Relaxed structures: I41/amd TiO2(112) on F-43m GaP(100)

1 cell of TiO2(112) on 2 of GaP(100), with [11-1] along [001]; the film is strained by +1.5% and −0.5% in the plane and −0.7% along its normal. The learned potential PET-MAD placed the film on the substrate, for up to three pairs of terminations. DFT then relaxed up to 6 Å on each side of the interface, with the rest of the substrate held and the rest of the film rigid, and the same atoms of each slab alone.

The interface (14 Ga, 32 O, 14 P and 16 Ti atoms), relaxed in r2SCAN+rVV10:
76
Lattice="3.8427 3.8427 0 -3.8427 3.8427 0 0 0 51.2" pbc="T T F"
P -1.919 3.831 6.738
Ga -3.376 3.841 8.431
Ga -0.467 3.842 8.435
P 0.002 1.92 9.713
P 0 5.765 9.713
Ga 1.923 1.947 11.093
Ga 1.922 5.737 11.091
P -1.922 3.842 12.435
P 1.921 3.842 12.462
Ga 0 0 13.801
Ga 0 3.843 13.801
P 0 1.921 15.16
P 0 5.764 15.16
Ga -1.921 1.921 16.518
Ga 1.921 1.921 16.518
P -1.921 3.843 17.877
P 1.921 3.843 17.877
Ga 0 0 19.236
Ga 0 3.843 19.236
P 0.014 1.929 20.582
P -0.008 5.76 20.591
Ga 1.93 5.738 21.921
Ga 1.921 1.973 21.971
P -1.962 3.832 23.22
P 1.945 3.888 23.387
Ga -0.091 3.602 24.565
Ga 0.082 0.138 24.731
P 0.272 1.962 26.051
O -0.982 4.325 26.163
O 0.451 6.596 26.189
Ti -1.757 2.831 27.329
Ti -0.772 5.679 27.372
O 0.827 5.402 28.291
O -1.958 4.386 28.389
O 2.187 3.02 28.616
O -0.636 2.014 28.74
Ti 1.051 1.76 29.677
Ti 2.022 4.642 29.665
O -0.166 0.5 30.61
O 0.799 3.401 30.64
O -1.619 4.869 31.03
O 1.262 5.808 31.006
Ti -2.832 3.625 31.979
Ti 0.049 4.588 31.98
O -1.168 3.359 32.943
O -0.205 6.248 32.952
O 0.268 0.967 33.323
O 1.231 3.852 33.33
Ti 0.013 2.627 34.296
Ti 2.894 3.59 34.297
O -1.203 1.407 35.269
O 1.677 2.361 35.26
O -0.73 3.812 35.64
O 0.234 6.697 35.647
Ti -1.946 2.592 36.614
Ti -0.985 5.472 36.613
O -2.2 4.252 37.586
O 0.68 5.206 37.577
O -0.764 1.857 37.964
O 2.115 2.814 37.957
Ti 0.899 1.595 38.931
Ti 1.86 4.475 38.93
O -0.289 0.361 39.881
O 0.631 3.286 39.886
O -1.732 4.745 40.265
O 1.167 5.686 40.264
Ti -2.896 3.444 41.227
Ti -0.131 4.522 41.228
O -1.252 3.294 42.258
O -0.283 6.169 42.257
O 0.269 0.882 42.486
O 1.146 3.848 42.491
Ti 0.02 2.326 43.482
Ti 2.594 3.595 43.483
O -1.135 1.344 44.474
O 1.614 2.437 44.472

The strained slab of I41/amd TiO2(112) alone (32 O and 16 Ti atoms), relaxed in r2SCAN+rVV10:
48
Lattice="3.8427 3.8427 0 -3.8427 3.8427 0 0 0 32" pbc="T T F"
O -0.781 3.913 6.975
O 0.33 6.648 6.978
Ti -1.919 2.912 7.957
Ti -0.669 5.505 7.957
O -2.174 4.337 8.979
O 0.76 5.245 8.973
O -0.661 1.928 9.178
O 2.191 2.917 9.178
Ti 0.994 1.787 10.222
Ti 2.049 4.574 10.221
O -0.19 0.496 11.187
O 0.761 3.39 11.188
O -1.629 4.875 11.57
O 1.29 5.795 11.565
Ti -2.822 3.638 12.525
Ti 0.059 4.601 12.527
O -1.158 3.372 13.489
O -0.196 6.261 13.499
O 0.278 0.98 13.87
O 1.241 3.865 13.877
Ti 0.023 2.64 14.842
Ti 2.904 3.603 14.844
O -1.193 1.42 15.816
O 1.687 2.374 15.806
O -0.72 3.825 16.187
O 0.243 6.71 16.194
Ti -1.936 2.605 17.161
Ti -0.975 5.485 17.16
O -2.191 4.265 18.133
O 0.689 5.22 18.123
O -0.754 1.87 18.511
O 2.125 2.828 18.504
Ti 0.908 1.608 19.478
Ti 1.87 4.488 19.477
O -0.28 0.374 20.427
O 0.641 3.299 20.433
O -1.723 4.758 20.812
O 1.177 5.699 20.81
Ti -2.887 3.458 21.774
Ti -0.121 4.535 21.774
O -1.242 3.307 22.804
O -0.273 6.182 22.803
O 0.279 0.895 23.032
O 1.156 3.861 23.038
Ti 0.029 2.339 24.029
Ti 2.604 3.608 24.03
O -1.125 1.357 25.021
O 1.623 2.45 25.018

The interface (14 Ga, 32 O, 14 P and 16 Ti atoms), relaxed in r2SCAN+rVV10:
76
Lattice="3.8427 3.8427 0 -3.8427 3.8427 0 0 0 50.4" pbc="T T F"
Ga 1.922 1.923 7.168
P -1.916 3.591 7.299
P 1.925 4.096 7.298
Ga -3.838 3.842 8.745
Ga 0.003 3.841 8.746
P 0.007 1.92 10.13
P -0.002 5.763 10.129
Ga -1.92 1.922 11.477
Ga -1.917 5.763 11.485
P -1.921 3.843 12.838
P 1.921 3.843 12.838
Ga 0 0 14.197
Ga 0 3.843 14.197
P 0 1.921 15.555
P 0 5.764 15.555
Ga -1.921 1.921 16.914
Ga 1.921 1.921 16.914
P -1.921 3.843 18.273
P 1.921 3.843 18.273
Ga -0.002 0.035 19.633
Ga 0.003 3.818 19.63
P -0.011 5.769 20.938
P 0.018 1.93 21.038
Ga 1.854 5.773 22.322
Ga -1.837 5.729 22.395
P 2.04 3.905 23.699
P -2.085 3.807 23.758
Ga -0.008 3.286 24.416
O -0.577 6.004 25.409
O 0.128 1.74 25.454
Ti 3.056 3.965 26.106
Ti -1.911 5.153 26.231
O -3.103 3.758 27.1
O 1.743 2.873 27.166
O -0.697 4.165 27.404
O 2.095 5.22 27.394
Ti -1.896 2.988 28.404
Ti 0.938 4.038 28.46
O -0.268 2.748 29.386
O 0.666 5.655 29.391
O 2.128 3.288 29.798
O -2.655 4.21 29.771
Ti 0.927 2.04 30.739
Ti -0.035 6.845 30.74
O -0.289 0.82 31.712
O -1.251 5.617 31.703
O 0.184 3.225 32.083
O 1.148 6.11 32.09
Ti -1.032 2.005 33.057
Ti -0.071 4.885 33.056
O -1.287 3.665 34.029
O 1.594 4.619 34.02
O 0.15 1.27 34.407
O -0.813 6.07 34.4
Ti 2.774 3.887 35.373
Ti -2.03 4.85 35.374
O 1.559 2.667 36.346
O -3.247 3.621 36.337
O -0.848 4.114 36.724
O 2.032 5.072 36.717
Ti -2.066 2.89 37.69
Ti 0.815 3.852 37.691
O -0.373 2.619 38.641
O 0.548 5.544 38.647
O 2.027 3.16 39.026
O -2.759 4.101 39.024
Ti 0.863 1.86 39.987
Ti -0.215 6.78 39.988
O -0.366 0.741 41.017
O -1.336 5.552 41.018
O 0.186 3.14 41.246
O 1.062 6.106 41.252
Ti -1.333 2.01 42.244
Ti -0.064 4.584 42.242
O -1.219 3.602 43.234
O 1.53 4.695 43.232
